Relaxed structures: amorphous Ge40Te49.2Se10.8

A learned potential made each cell by melting and quenching, and set its density. DFT then relaxed only the atoms.

A cell of the glass (Ge32Se9Te39), relaxed in r2SCAN-D3:
80
Lattice="13.687 0 0 0 13.687 0 0 0 13.687" pbc="T T T"
Ge 10.954 2.923 0.199
Se 3.239 4.278 0.295
Ge 3.493 1.804 0.446
Te 6.238 6.809 0.422
Se 0.352 11.74 0.671
Te 4.662 12.134 0.682
Se 7.797 10.297 1.494
Te 9.171 1.554 1.733
Te 13.43 2.117 1.787
Ge 4.597 5.389 1.942
Te 11.126 5.4 1.859
Te 3.57 9.901 1.898
Ge 5.953 8.852 2.029
Te 10.532 12.9 2.108
Te 0.414 6.11 2.284
Ge 2.764 0.582 2.594
Ge 8.161 5.962 3.004
Te 6.35 3.847 3.08
Te 5.353 13.592 3.078
Te 3.079 6.884 3.408
Ge 12.267 0.543 3.532
Te 11.165 9.355 3.728
Ge 8.62 9.859 3.693
Te 2.757 2.875 4.15
Ge 11.26 4.643 4.332
Te 6.79 8.052 4.43
Te 0.496 12.868 4.716
Te 10.905 2.121 5.125
Te 13.389 5.946 5.113
Te 8.077 11.983 5.1
Se 9.284 5.654 5.303
Te 4.129 10.432 5.601
Ge 4.967 2.349 5.67
Ge 5.338 12.78 5.822
Ge 1.37 1.408 5.886
Ge 11.115 10.302 6.221
Ge 10.247 12.72 6.547
Te 5.277 4.974 6.559
Ge 13.378 2.778 7.148
Ge 7.897 4.217 7.122
Te 9.552 8.503 7.289
Te 13.565 9.751 7.279
Te 3.387 0.669 7.395
Te 5.423 9.596 7.917
Te 12.115 6.167 7.971
Te 12.803 0.258 8.29
Ge 6.543 12.453 8.406
Ge 1.109 12.026 8.511
Se 1.585 3.417 8.715
Te 6.873 1.593 8.942
Se 7.925 5.987 8.907
Te 2.323 7.241 9.033
Te 10.423 2.769 9.132
Ge 5.338 5.916 9.12
Te 9.258 12.266 9.108
Ge 0.488 5.401 9.27
Ge 10.05 9.711 9.5
Ge 12.563 9.432 9.724
Ge 3.579 10.329 9.745
Ge 10.122 5.309 10.172
Ge 4.744 1.304 10.548
Ge 12.706 1.925 10.484
Se 4.535 4.098 10.538
Se 13.521 11.454 10.671
Te 5.344 12.194 10.776
Ge 8.78 1.762 11.027
Te 9.079 8.419 11.547
Te 5 8.783 11.455
Ge 2.998 6.974 11.632
Ge 13.045 7.967 11.746
Te 13.233 5.357 11.792
Te 1.869 1.211 12.087
Te 11.378 0.317 12.238
Te 8.677 4.166 12.321
Ge 1.774 11.136 12.361
Ge 5.774 4.22 12.694
Se 1.379 8.64 12.831
Te 5.937 1.501 13.042
Te 11.182 9.106 13.197
Ge 13.628 0.244 13.597

A cell of the glass (Ge32Se8Te39), relaxed in r2SCAN-D3:
79
Lattice="13.6298 0 0 0 13.6298 0 0 0 13.6298" pbc="T T T"
Ge 5.19 4.059 0.119
Ge 12.918 6.556 0.129
Te 9.921 2.066 0.666
Te 12.653 4.085 0.83
Ge 9.024 5.388 0.849
Te 0.78 10.316 0.927
Se 8.241 7.829 0.993
Te 8.025 11.878 1.004
Ge 7.372 1.921 1.149
Te 2.882 3.507 1.068
Se 4.486 9.035 1.353
Te 4.117 13.075 1.624
Te 6.856 4.382 2.179
Te 11.968 7.71 2.246
Ge 6.517 13.509 2.318
Ge 11.029 5.22 2.671
Ge 3.74 1.731 3.024
Ge 3.893 6.764 3.114
Te 0.986 1.455 3.183
Te 12.182 12.115 3.201
Ge 1.12 4.213 3.648
Te 9.895 1.624 3.7
Te 1.994 8.453 4.028
Te 8.861 9.905 4.188
Te 1.027 12.521 4.408
Te 5.901 8.124 4.471
Ge 6.593 0.033 4.834
Te 12.536 4.707 5.151
Ge 11.047 10.874 5.177
Ge 12.435 1.976 5.281
Te 3.146 4.886 5.291
Te 8.954 5.801 5.334
Ge 9.072 3.153 5.645
Te 4.168 12.99 5.55
Ge 7.975 11.753 5.802
Ge 4.13 9.581 5.971
Te 6.648 2.335 6.139
Ge 1.503 6.907 6.18
Te 12.414 8.96 6.253
Ge 6.356 6.305 6.391
Se 10.074 12.447 6.729
Ge 3.669 1.808 6.807
Te 0.88 1.711 7.418
Te 6.391 10.647 7.575
Te 10.538 2.489 7.723
Ge 9.938 6.515 7.843
Te 3.658 7.563 7.914
Te 2.001 11.569 8.044
Te 7.52 7.964 8.281
Te 0.951 4.224 8.562
Ge 12.683 10.314 8.599
Te 8.057 5.082 9.209
Te 12.183 0.008 9.28
Te 4.529 1.238 9.303
Ge 2.443 9.37 9.368
Se 10.197 9.991 9.445
Ge 8.377 1.955 9.516
Te 0.19 8.241 9.922
Ge 2.543 13.353 9.928
Se 8.23 13.046 10.467
Ge 10.433 12.093 10.638
Ge 0.471 0.82 10.885
Te 0.96 3.339 11.2
Te 10.252 2.738 11.379
Ge 3.647 10.012 11.434
Te 6.303 9.809 11.494
Te 11.223 6.707 11.597
Ge 9.645 8.986 11.744
Ge 9.026 5.084 11.836
Se 3.186 12.262 11.976
Te 5.346 6.081 12.087
Ge 0.123 11.417 12.186
Ge 6.542 12.548 12.445
Se 6.243 2.208 12.643
Te 1.841 6.573 13.017
Te 11.033 11.036 12.964
Se 0.008 0.141 13.081
Ge 2.638 8.981 13.437
Ge 6.167 8.098 13.548

A cell of the glass (Ge32Se9Te40), relaxed in r2SCAN-D3:
81
Lattice="13.7525 0 0 0 13.7525 0 0 0 13.7525" pbc="T T T"
Te 13.65 2.18 0.059
Te 12.899 11.875 0.343
Te 5.504 7.336 0.419
Ge 4.471 4.45 1.592
Te 9.265 5.956 1.598
Ge 12.364 0.525 1.736
Te 6.766 0.666 2.128
Ge 1.365 2.714 2.148
Te 9.478 1.344 2.25
Te 3.873 1.846 2.285
Te 1.765 5.287 2.409
Te 8.272 10.701 2.435
Ge 6.967 6.81 2.555
Te 13.741 8.22 2.587
Ge 4.567 11.356 2.638
Ge 11.343 9.633 2.802
Te 2.123 12.316 2.792
Te 4.075 8.782 3.413
Se 5.813 5.11 3.682
Ge 6.589 12.37 3.933
Te 0.246 1.115 4.038
Se 12.259 4.586 4.014
Ge 7.755 8.732 4.013
Ge 10.036 5.493 4.076
Ge 0.932 10.38 4.264
Te 12.175 11.545 4.472
Ge 9.621 1.863 4.846
Te 10.241 8.054 4.885
Ge 2.625 6.183 4.962
Ge 12.012 2.495 5.127
Ge 4.91 2.717 5.371
Te 4.49 0.046 5.688
Te 8.554 4.063 5.783
Te 0.353 7.404 5.776
Ge 4.557 9.328 5.933
Te 2.299 3.491 6.137
Se 6.921 9.688 6.096
Te 8.879 13.493 6.128
Te 2.713 10.948 6.971
Ge 6.515 0.325 7.319
Ge 1.319 1.167 7.359
Te 4.073 7.305 7.524
Te 12.595 2.474 7.756
Ge 1.717 8.513 7.761
Te 6.306 2.835 7.855
Te 9.142 6.838 8.54
Ge 11.396 0.044 8.578
Ge 3.141 4.077 8.706
Te 11.863 6.648 8.878
Se 10.006 10.788 8.868
Te 6.151 12.01 8.992
Se 0.053 11.32 9.252
Se 9.116 0.896 9.528
Te 1.319 5.74 9.719
Te 1.81 1.889 10.029
Ge 8.942 8.919 10.044
Ge 8.531 12.334 9.97
Ge 0.612 8.95 10.098
Ge 2.265 11.956 10.107
Te 5.47 5.494 10.535
Te 6.44 9.235 10.634
Te 4.329 1.011 10.83
Se 2.996 9.569 10.841
Se 12.272 0.38 10.98
Ge 11.325 6.203 11.443
Ge 11.771 11.644 11.484
Te 9.799 4.156 11.627
Ge 3.023 6.296 11.818
Ge 10.063 1.165 11.936
Ge 4.887 3.33 11.937
Te 10.229 8.532 12.264
Ge 7.533 5.753 12.52
Te 9.1 12.15 12.508
Te 1.631 12.516 12.874
Se 2.877 4.063 12.983
Te 13.196 5.759 13.217
Ge 2.666 10.01 13.347
Ge 7.012 9.548 13.412
Te 13.626 8.536 13.5
Te 6.776 3.414 13.715
Te 5.067 11.433 13.729

A cell of the glass (Ge32Se9Te40), relaxed in r2SCAN-D3:
81
Lattice="13.7525 0 0 0 13.7525 0 0 0 13.7525" pbc="T T T"
Ge 8.848 10.025 0.107
Te 11.301 13.407 0.122
Te 7.899 2.431 0.192
Se 0.399 5.487 0.362
Ge 8.895 12.533 0.394
Te 6.205 6.532 0.562
Ge 10.93 2.296 0.751
Se 3.843 4.112 0.783
Se 2.649 0.032 0.876
Te 3.674 7.84 0.881
Te 4.715 10.379 1.113
Te 0.89 9.713 1.487
Ge 7.834 8.245 1.605
Ge 0.618 12.543 1.591
Te 9.666 6.274 1.787
Te 13.617 2.748 2.07
Se 7.712 12.84 2.47
Ge 3.642 2.737 2.873
Te 11.364 10.834 3.117
Te 6.185 3.677 3.518
Ge 4.943 10.093 3.687
Te 2.452 5.04 3.815
Te 10.487 1.194 4.027
Te 13.035 7.012 3.957
Ge 0.712 9.276 4.045
Ge 9.529 12.514 3.994
Ge 13.109 1.213 4.077
Te 7.284 8.873 4.133
Ge 4.963 6.314 4.176
Te 1.081 13.012 4.38
Ge 10.624 8.318 4.465
Te 4.886 12.536 4.629
Te 3.142 8.658 5.039
Te 9.685 5.383 5.324
Ge 13.042 10.998 5.383
Te 13.159 2.891 6.116
Ge 5.726 3.34 6.058
Ge 1.813 3.933 6.055
Te 7.889 2.004 6.548
Ge 12.345 6.149 6.539
Te 8.937 12.261 6.57
Ge 6.291 11.929 6.725
Te 3.528 2.101 6.757
Te 5.436 5.832 6.983
Te 11.612 8.777 7.005
Ge 8.166 6.374 7.157
Te 1.534 6.001 7.594
Te 8.458 8.931 7.605
Te 5.693 9.533 7.572
Ge 0.912 13.723 7.57
Te 2.214 11.346 7.711
Se 12.441 12.845 8.43
Se 5.373 13.302 8.479
Ge 7.128 1.088 8.865
Te 9.671 5.192 8.911
Ge 13.176 10.439 9.253
Ge 0.594 4.332 9.535
Te 3.076 8.373 9.73
Te 1.964 0.813 10.239
Te 6.132 3.095 10.154
Te 9.097 0.066 10.278
Te 10.86 9.399 10.325
Ge 2.26 11.966 10.263
Se 13.167 6.361 10.483
Ge 13.055 13.728 10.816
Te 2.829 4.768 11.091
Te 4.1 10.448 11.264
Ge 8.719 3.081 11.448
Te 8.534 6.1 11.371
Se 0.252 11.454 11.546
Te 7.507 9.973 11.663
Ge 1.696 7.225 11.773
Ge 7.553 12.595 12.03
Se 11.789 3.057 12.127
Te 5.161 13.342 12.386
Ge 12.412 5.287 12.505
Ge 5.484 2.261 12.732
Te 11.331 9.172 13.042
Ge 10.463 6.652 13.099
Ge 1.85 3.636 13.296
Ge 0.811 1.247 13.553

A cell of the glass (Ge32Se8Te39), relaxed in r2SCAN-D3:
79
Lattice="13.6298 0 0 0 13.6298 0 0 0 13.6298" pbc="T T T"
Ge 9.119 4.437 0.136
Te 6.518 12.986 0.492
Ge 12.475 8.592 0.817
Ge 3.785 4.441 0.86
Te 4.527 6.96 0.879
Ge 9.728 12.94 0.891
Se 12.239 13.537 0.926
Te 10.168 9.876 1.013
Te 1.389 9.227 1.282
Ge 11.503 2.084 1.374
Te 6.621 10.393 1.413
Te 2.342 12.195 1.428
Te 8.891 2.158 1.516
Ge 4.464 0.081 2.03
Te 9.193 5.934 2.352
Ge 1.405 1.418 2.474
Te 12.252 6.517 2.462
Te 3.518 3.063 3.061
Te 12.867 2.959 3.455
Ge 10.674 10.616 3.494
Te 6.483 5.256 3.654
Te 9.477 12.899 3.707
Te 4.906 8.866 3.975
Te 1.908 6.539 4.058
Ge 6.762 10.899 4.077
Ge 2.73 11.638 4.132
Te 13.227 10.472 4.242
Se 5.026 12.877 4.226
Ge 13.305 7.784 4.547
Ge 12.599 0.343 4.624
Te 9.296 8.814 4.781
Te 1.723 0.484 5.014
Te 7.865 1.87 5.131
Ge 5.718 3.463 5.673
Te 10.339 4.785 5.926
Ge 7.403 6.484 5.951
Ge 2.762 6.467 6.523
Ge 12.856 3.742 6.563
Te 5.093 7.918 6.589
Se 11.937 1.297 6.901
Te 12.601 7.05 6.976
Ge 9.29 10.025 7.094
Te 7.131 11.6 7.147
Te 2.809 4.025 7.175
Ge 7.496 0.636 7.336
Se 6.749 4.742 7.683
Te 11.516 11.194 7.712
Te 1.327 8.242 7.832
Ge 9.027 3.786 7.91
Se 5.332 1.29 8.053
Ge 0.333 1.058 8.44
Te 3.754 11.124 8.426
Se 8.601 8.305 8.497
Ge 9.239 1.321 9.011
Te 13.518 3.685 9.309
Ge 10.493 12.747 9.558
Ge 6.186 11.262 9.714
Te 10.047 5.263 9.935
Ge 5.67 0.125 10.148
Te 4.266 6.166 10.228
Ge 5.712 8.626 10.32
Ge 11.268 2.79 10.477
Ge 9.851 9.017 10.58
Te 12.649 0.112 10.709
Ge 5.913 3.837 10.812
Ge 2.883 11.598 10.782
Se 9.127 11.472 11.022
Te 0.462 10.714 11.128
Te 7.8 1.442 11.213
Te 3.361 0.468 11.409
Ge 7.945 5.258 11.577
Te 12.607 7.545 12.105
Te 7.742 7.892 12.144
Ge 1.529 8.636 12.328
Te 4.302 9.984 12.321
Ge 2.979 6.613 12.403
Te 11.739 3.921 13.069
Se 1.861 4.566 13.086
Te 5.757 3.161 13.457

A cell of the glass (Ge32Se9Te39), relaxed in r2SCAN-D3:
80
Lattice="13.687 0 0 0 13.687 0 0 0 13.687" pbc="T T T"
Te 12.96 8.292 0.155
Te 4.649 10.975 0.235
Te 7.927 0.574 0.281
Te 1.24 4.375 0.26
Se 9.306 4.633 0.255
Ge 3.8 5.028 1.012
Ge 2.956 9.122 1.154
Te 1.671 0.013 1.339
Te 11.935 1.619 1.462
Ge 12.869 6.258 1.927
Ge 9.482 1.425 2.166
Ge 1.585 11.144 2.345
Ge 8.908 3.81 2.484
Se 6.768 4.734 2.853
Te 12.648 11.061 3.029
Te 5.854 0.689 3.052
Ge 3.266 0.972 3.12
Te 6.977 8.144 3.063
Te 10.621 7.364 3.227
Te 6.685 10.965 3.154
Ge 9.43 11.077 3.326
Te 3.126 3.62 3.373
Te 4.088 7.841 3.367
Te 0.864 7.443 3.77
Te 12.895 3.685 4.134
Ge 10.52 4.829 4.089
Ge 5.756 3.123 4.437
Te 9.654 13.685 4.385
Te 3.238 11.147 4.454
Ge 12.655 13.417 4.464
Ge 12.04 8.93 5.104
Te 2.378 13.613 5.382
Ge 0.337 5.592 5.579
Ge 7.91 7.503 5.713
Te 9.504 9.966 5.864
Se 9.334 4.304 6.079
Ge 7.079 1.373 6.257
Te 2.532 4.444 6.547
Te 5.503 7.589 6.751
Te 6.606 12.381 6.858
Te 12.343 6.805 7.226
Ge 9.92 12.554 7.178
Te 12.714 12.737 7.277
Ge 4.004 10.485 7.531
Se 5.21 2.18 7.674
Ge 12.93 10.015 7.796
Te 12.861 2.993 7.99
Ge 10.798 4.776 7.974
Te 9.231 1.544 8.12
Te 1.804 8.944 8.384
Ge 5.216 0.029 8.596
Te 2.833 12.705 8.699
Te 2.871 5.071 9.201
Te 8.711 7.836 9.311
Ge 6.052 7.258 9.443
Se 9.112 11.508 9.416
Te 5.414 9.937 9.942
Ge 12.355 1.001 9.996
Ge 0.656 3.924 9.969
Ge 8.448 0.078 10.129
Te 7.341 4.025 10.143
Ge 9.647 5.405 10.236
Te 12.574 9.567 10.443
Ge 2.947 9.535 10.739
Se 6.186 0.027 10.794
Se 13.021 5.726 10.864
Te 0.994 1.689 11.209
Ge 10.608 10.992 11.297
Se 10.809 2.634 11.404
Ge 9.741 0.63 12.157
Te 3.188 7.315 12.199
Ge 9.19 7.72 12.175
Te 2.395 11.53 12.364
Se 11.63 12.865 12.352
Ge 6.94 4.678 12.614
Ge 0.716 6.538 12.621
Te 6.641 7.242 12.943
Te 8.867 10.253 13.027
Te 4.863 3.231 13.084
Ge 11.722 3.789 13.49
